Relaxed structures from a DFT study of the reaction PH3(g) → PH2* + H* (dissociative adsorption) at the two atoms of one dimer (bare Si and bare Si) on clean Si(001)-2×1, with one Sn atom just under the site

They can include metastable forms and reference structures, such as a clean host or a free molecule. Learned potentials proposed many of the starting structures, and made any amorphous part.

A slab (H35PSi111Sn), relaxed in r2SCAN+rVV10 with the first 64 atoms held:
148
Lattice="15.3748 0 0 0 15.3748 0 0 0 25" pbc="T T F"
H 1.922 0.789 6
H 5.766 0.789 6
H 9.609 0.789 6
H 13.453 0.789 6
H 1.922 3.055 6
H 5.766 3.055 6
H 9.609 3.055 6
H 13.453 3.055 6
H 1.922 4.633 6
H 5.766 4.633 6
H 9.609 4.633 6
H 13.453 4.633 6
H 1.922 6.899 6
H 5.766 6.899 6
H 9.609 6.899 6
H 13.453 6.899 6
H 1.922 8.476 6
H 5.766 8.476 6
H 9.609 8.476 6
H 13.453 8.476 6
H 1.922 10.742 6
H 5.766 10.742 6
H 9.609 10.742 6
H 13.453 10.742 6
H 1.922 12.32 6
H 5.766 12.32 6
H 9.609 12.32 6
H 13.453 12.32 6
H 1.922 14.586 6
H 5.766 14.586 6
H 9.609 14.586 6
H 13.453 14.586 6
Si 1.922 1.922 6.968
Si 5.766 1.922 6.968
Si 9.609 1.922 6.968
Si 13.453 1.922 6.968
Si 1.922 5.766 6.968
Si 5.766 5.766 6.968
Si 9.609 5.766 6.968
Si 13.453 5.766 6.968
Si 1.922 9.609 6.968
Si 5.766 9.609 6.968
Si 9.609 9.609 6.968
Si 13.453 9.609 6.968
Si 1.922 13.453 6.968
Si 5.766 13.453 6.968
Si 9.609 13.453 6.968
Si 13.453 13.453 6.968
Si 0 1.922 8.327
Si 3.844 1.922 8.327
Si 7.687 1.922 8.327
Si 11.531 1.922 8.327
Si 0 5.766 8.327
Si 3.844 5.766 8.327
Si 7.687 5.766 8.327
Si 11.531 5.766 8.327
Si 0 9.609 8.327
Si 3.844 9.609 8.327
Si 7.687 9.609 8.327
Si 11.531 9.609 8.327
Si 0 13.453 8.327
Si 3.844 13.453 8.327
Si 7.687 13.453 8.327
Si 11.531 13.453 8.327
Si 3.916 0.001 9.687
Si 7.673 -0.001 9.686
Si 11.592 0 9.683
Si 15.364 -0.001 9.683
Si 3.854 3.837 9.678
Si 7.627 3.848 9.688
Si 11.544 3.844 9.683
Si 15.303 3.842 9.677
Si 3.9 7.69 9.679
Si 7.669 7.686 9.69
Si 11.584 7.688 9.687
Si 15.348 7.689 9.684
Si 3.869 11.529 9.688
Si 7.631 11.53 9.685
Si 11.553 11.534 9.681
Si 15.318 11.532 9.678
Si 1.96 -0.001 10.943
Si 9.637 0.014 10.947
Si 1.882 3.835 10.93
Si 9.584 3.87 10.95
Si 1.942 7.689 10.936
Si 1.897 11.529 10.939
Si 9.59 11.543 10.942
Si 9.632 7.698 10.958
Si 5.724 3.824 11.133
Si 13.422 3.847 11.137
Si 5.782 7.693 11.138
Si 13.473 7.686 11.144
Si 13.433 11.535 11.13
Si 13.486 15.37 11.132
Si 5.803 0.001 11.153
Si 5.747 11.521 11.15
Si 1.87 5.759 12.247
Si 1.93 1.923 12.27
Si 9.622 1.941 12.256
Si 9.642 5.789 12.28
Si 1.932 9.608 12.269
Si 9.627 9.628 12.272
Si 1.932 13.45 12.266
Si 9.619 13.464 12.275
Si 13.459 1.916 12.53
Si 5.637 5.757 12.501
Si 13.464 9.62 12.536
Si 13.462 13.451 12.543
Si 5.796 1.921 12.573
Si 13.434 5.763 12.556
Si 5.787 9.598 12.57
Si 5.779 13.445 12.555
Si 11.425 1.824 13.749
Si 3.75 1.813 13.811
Si 0.102 2.022 13.793
Si 7.847 1.977 13.822
Si 0.079 5.657 13.794
Si 3.659 5.869 13.778
Si 11.411 5.859 13.798
Si 3.747 9.495 13.809
Si 11.456 9.518 13.8
Si 0.109 9.719 13.796
Si 7.834 9.718 13.816
Si 0.113 13.341 13.797
Si 7.802 13.307 13.82
Si 3.747 13.55 13.803
Si 11.443 13.559 13.807
Sn 7.695 5.543 14.045
Si 2.836 3.829 14.546
Si 0.982 7.685 14.523
Si 2.858 11.523 14.54
Si 10.552 11.536 14.545
Si 8.715 15.315 14.498
Si 0.994 15.371 14.53
Si 8.761 7.759 14.663
Si 10.726 3.816 14.802
Si 10.933 0.014 15.237
Si 0.601 3.839 15.256
Si 3.2 7.677 15.259
Si 11.006 7.708 15.27
Si 0.632 11.529 15.26
Si 8.33 11.521 15.284
Si 3.215 15.368 15.256
Si 8.425 3.551 15.553
H 13.317 3.835 16.632
P 11.908 3.772 16.764
H 11.72 2.618 17.546
H 11.643 4.807 17.679

A slab (H35PSi111Sn), relaxed in r2SCAN+rVV10 with the first 64 atoms held:
148
Lattice="15.3748 0 0 0 15.3748 0 0 0 25" pbc="T T F"
H 1.922 0.789 6
H 5.766 0.789 6
H 9.609 0.789 6
H 13.453 0.789 6
H 1.922 3.055 6
H 5.766 3.055 6
H 9.609 3.055 6
H 13.453 3.055 6
H 1.922 4.633 6
H 5.766 4.633 6
H 9.609 4.633 6
H 13.453 4.633 6
H 1.922 6.899 6
H 5.766 6.899 6
H 9.609 6.899 6
H 13.453 6.899 6
H 1.922 8.476 6
H 5.766 8.476 6
H 9.609 8.476 6
H 13.453 8.476 6
H 1.922 10.742 6
H 5.766 10.742 6
H 9.609 10.742 6
H 13.453 10.742 6
H 1.922 12.32 6
H 5.766 12.32 6
H 9.609 12.32 6
H 13.453 12.32 6
H 1.922 14.586 6
H 5.766 14.586 6
H 9.609 14.586 6
H 13.453 14.586 6
Si 1.922 1.922 6.968
Si 5.766 1.922 6.968
Si 9.609 1.922 6.968
Si 13.453 1.922 6.968
Si 1.922 5.766 6.968
Si 5.766 5.766 6.968
Si 9.609 5.766 6.968
Si 13.453 5.766 6.968
Si 1.922 9.609 6.968
Si 5.766 9.609 6.968
Si 9.609 9.609 6.968
Si 13.453 9.609 6.968
Si 1.922 13.453 6.968
Si 5.766 13.453 6.968
Si 9.609 13.453 6.968
Si 13.453 13.453 6.968
Si 0 1.922 8.327
Si 3.844 1.922 8.327
Si 7.687 1.922 8.327
Si 11.531 1.922 8.327
Si 0 5.766 8.327
Si 3.844 5.766 8.327
Si 7.687 5.766 8.327
Si 11.531 5.766 8.327
Si 0 9.609 8.327
Si 3.844 9.609 8.327
Si 7.687 9.609 8.327
Si 11.531 9.609 8.327
Si 0 13.453 8.327
Si 3.844 13.453 8.327
Si 7.687 13.453 8.327
Si 11.531 13.453 8.327
Si 3.917 0 9.687
Si 7.672 0.003 9.687
Si 11.591 -0.001 9.683
Si 15.365 -0.001 9.683
Si 3.852 3.837 9.68
Si 7.629 3.848 9.693
Si 11.542 3.844 9.685
Si 15.304 3.843 9.678
Si 3.899 7.691 9.681
Si 7.667 7.682 9.691
Si 11.583 7.688 9.686
Si 15.349 7.688 9.683
Si 3.871 11.529 9.688
Si 7.626 11.53 9.681
Si 11.552 11.534 9.678
Si 15.32 11.532 9.675
Si 9.636 0.014 10.947
Si 1.881 3.836 10.935
Si 1.941 7.69 10.938
Si 1.898 11.527 10.937
Si 9.585 11.544 10.93
Si 1.96 15.372 10.943
Si 9.587 3.869 10.961
Si 9.632 7.696 10.957
Si 5.724 3.824 11.136
Si 13.42 3.846 11.139
Si 5.782 7.697 11.141
Si 13.473 7.684 11.142
Si 13.436 11.538 11.122
Si 13.487 15.372 11.13
Si 5.747 11.52 11.151
Si 5.803 15.372 11.155
Si 1.927 1.92 12.272
Si 9.622 1.94 12.272
Si 1.863 5.762 12.252
Si 9.647 5.788 12.298
Si 1.928 9.61 12.27
Si 9.626 9.627 12.253
Si 1.932 13.446 12.265
Si 9.615 13.465 12.259
Si 13.463 1.917 12.531
Si 5.624 5.759 12.501
Si 13.465 9.622 12.523
Si 13.458 13.452 12.535
Si 5.786 1.919 12.575
Si 13.437 5.762 12.56
Si 5.796 9.602 12.577
Si 5.787 13.441 12.559
Si 11.434 9.544 13.744
Si 3.744 1.813 13.813
Si 11.451 1.817 13.79
Si 0.103 2.025 13.799
Si 7.834 1.958 13.825
Si 0.077 5.655 13.805
Si 3.65 5.871 13.782
Si 11.439 5.877 13.845
Si 3.745 9.496 13.81
Si 0.102 9.718 13.793
Si 7.85 9.742 13.814
Si 0.108 13.344 13.79
Si 7.813 13.283 13.819
Si 3.748 13.548 13.804
Si 11.416 13.549 13.754
Sn 7.683 5.59 14.05
Si 2.82 3.829 14.537
Si 0.972 7.685 14.531
Si 2.859 11.524 14.55
Si 8.712 15.294 14.496
Si 0.99 15.372 14.53
Si 10.578 3.82 14.586
Si 8.784 7.791 14.663
Si 10.686 11.542 14.762
Si 10.929 15.358 15.23
Si 0.599 3.837 15.264
Si 3.192 7.681 15.261
Si 11.034 7.757 15.262
Si 0.621 11.531 15.259
Si 8.327 11.522 15.339
Si 3.212 15.365 15.256
Si 8.428 3.571 15.494
H 13.186 11.539 16.698
P 11.775 11.551 16.779
H 11.508 10.469 17.636
H 11.527 12.664 17.602

A slab (H35PSi111Sn), relaxed in r2SCAN+rVV10 with the first 64 atoms held:
148
Lattice="15.3748 0 0 0 15.3748 0 0 0 25" pbc="T T F"
H 1.922 0.789 6
H 5.766 0.789 6
H 9.609 0.789 6
H 13.453 0.789 6
H 1.922 3.055 6
H 5.766 3.055 6
H 9.609 3.055 6
H 13.453 3.055 6
H 1.922 4.633 6
H 5.766 4.633 6
H 9.609 4.633 6
H 13.453 4.633 6
H 1.922 6.899 6
H 5.766 6.899 6
H 9.609 6.899 6
H 13.453 6.899 6
H 1.922 8.476 6
H 5.766 8.476 6
H 9.609 8.476 6
H 13.453 8.476 6
H 1.922 10.742 6
H 5.766 10.742 6
H 9.609 10.742 6
H 13.453 10.742 6
H 1.922 12.32 6
H 5.766 12.32 6
H 9.609 12.32 6
H 13.453 12.32 6
H 1.922 14.586 6
H 5.766 14.586 6
H 9.609 14.586 6
H 13.453 14.586 6
Si 1.922 1.922 6.968
Si 5.766 1.922 6.968
Si 9.609 1.922 6.968
Si 13.453 1.922 6.968
Si 1.922 5.766 6.968
Si 5.766 5.766 6.968
Si 9.609 5.766 6.968
Si 13.453 5.766 6.968
Si 1.922 9.609 6.968
Si 5.766 9.609 6.968
Si 9.609 9.609 6.968
Si 13.453 9.609 6.968
Si 1.922 13.453 6.968
Si 5.766 13.453 6.968
Si 9.609 13.453 6.968
Si 13.453 13.453 6.968
Si 0 1.922 8.327
Si 3.844 1.922 8.327
Si 7.687 1.922 8.327
Si 11.531 1.922 8.327
Si 0 5.766 8.327
Si 3.844 5.766 8.327
Si 7.687 5.766 8.327
Si 11.531 5.766 8.327
Si 0 9.609 8.327
Si 3.844 9.609 8.327
Si 7.687 9.609 8.327
Si 11.531 9.609 8.327
Si 0 13.453 8.327
Si 3.844 13.453 8.327
Si 7.687 13.453 8.327
Si 11.531 13.453 8.327
Si 3.912 0.001 9.686
Si 7.67 0 9.691
Si 11.593 0 9.679
Si 15.364 -0.001 9.688
Si 3.865 3.836 9.681
Si 7.638 3.845 9.692
Si 11.552 3.841 9.684
Si 15.317 3.842 9.68
Si 3.884 7.692 9.678
Si 7.656 7.684 9.687
Si 11.581 7.691 9.674
Si 15.337 7.689 9.677
Si 3.88 11.531 9.688
Si 7.637 11.531 9.688
Si 11.551 11.532 9.686
Si 15.329 11.533 9.68
Si 1.96 -0.001 10.95
Si 9.642 0.003 10.943
Si 1.9 3.833 10.939
Si 1.922 7.69 10.934
Si 9.632 7.691 10.933
Si 1.914 11.537 10.941
Si 9.597 3.848 10.958
Si 9.589 11.529 10.957
Si 5.736 3.831 11.139
Si 13.431 3.844 11.138
Si 5.759 7.698 11.134
Si 13.458 7.686 11.135
Si 13.438 11.539 11.129
Si 13.48 15.371 11.134
Si 5.793 0.005 11.158
Si 5.756 11.521 11.158
Si 1.812 5.763 12.244
Si 1.92 1.919 12.283
Si 9.62 1.922 12.277
Si 9.599 5.777 12.252
Si 1.863 9.611 12.26
Si 9.549 9.601 12.268
Si 1.922 13.453 12.279
Si 9.609 13.46 12.277
Si 13.451 1.916 12.535
Si 5.676 5.768 12.506
Si 13.464 5.766 12.549
Si 13.486 9.618 12.525
Si 13.445 13.454 12.547
Si 5.776 1.928 12.581
Si 5.825 9.596 12.578
Si 5.762 13.45 12.561
Si 3.671 5.757 13.74
Si 11.435 9.616 13.716
Si 3.735 1.81 13.833
Si 11.441 1.8 13.8
Si 0.088 2.024 13.803
Si 7.823 1.988 13.829
Si 0.091 5.752 13.823
Si 11.422 5.783 13.758
Si 0.115 9.628 13.818
Si 3.75 9.609 13.767
Si 7.787 13.344 13.813
Si 0.094 13.351 13.8
Si 3.734 13.563 13.826
Si 11.426 13.573 13.817
Si 7.847 9.586 13.88
Sn 7.754 5.818 14.047
Si 0.977 0.002 14.541
Si 2.729 3.789 14.542
Si 2.653 7.696 14.534
Si 2.76 11.572 14.541
Si 10.476 11.578 14.538
Si 8.704 15.336 14.526
Si 10.509 3.78 14.568
Si 10.577 7.728 14.835
Si 0.523 3.869 15.238
Si 0.453 7.691 15.18
Si 0.551 11.508 15.233
Si 8.27 11.509 15.219
Si 10.923 0.002 15.281
Si 3.199 15.372 15.277
Si 8.367 3.672 15.419
Si 8.292 7.904 15.529
H 13.269 7.718 16.553
P 11.862 7.768 16.738
H 11.696 8.906 17.55
H 11.642 6.725 17.658
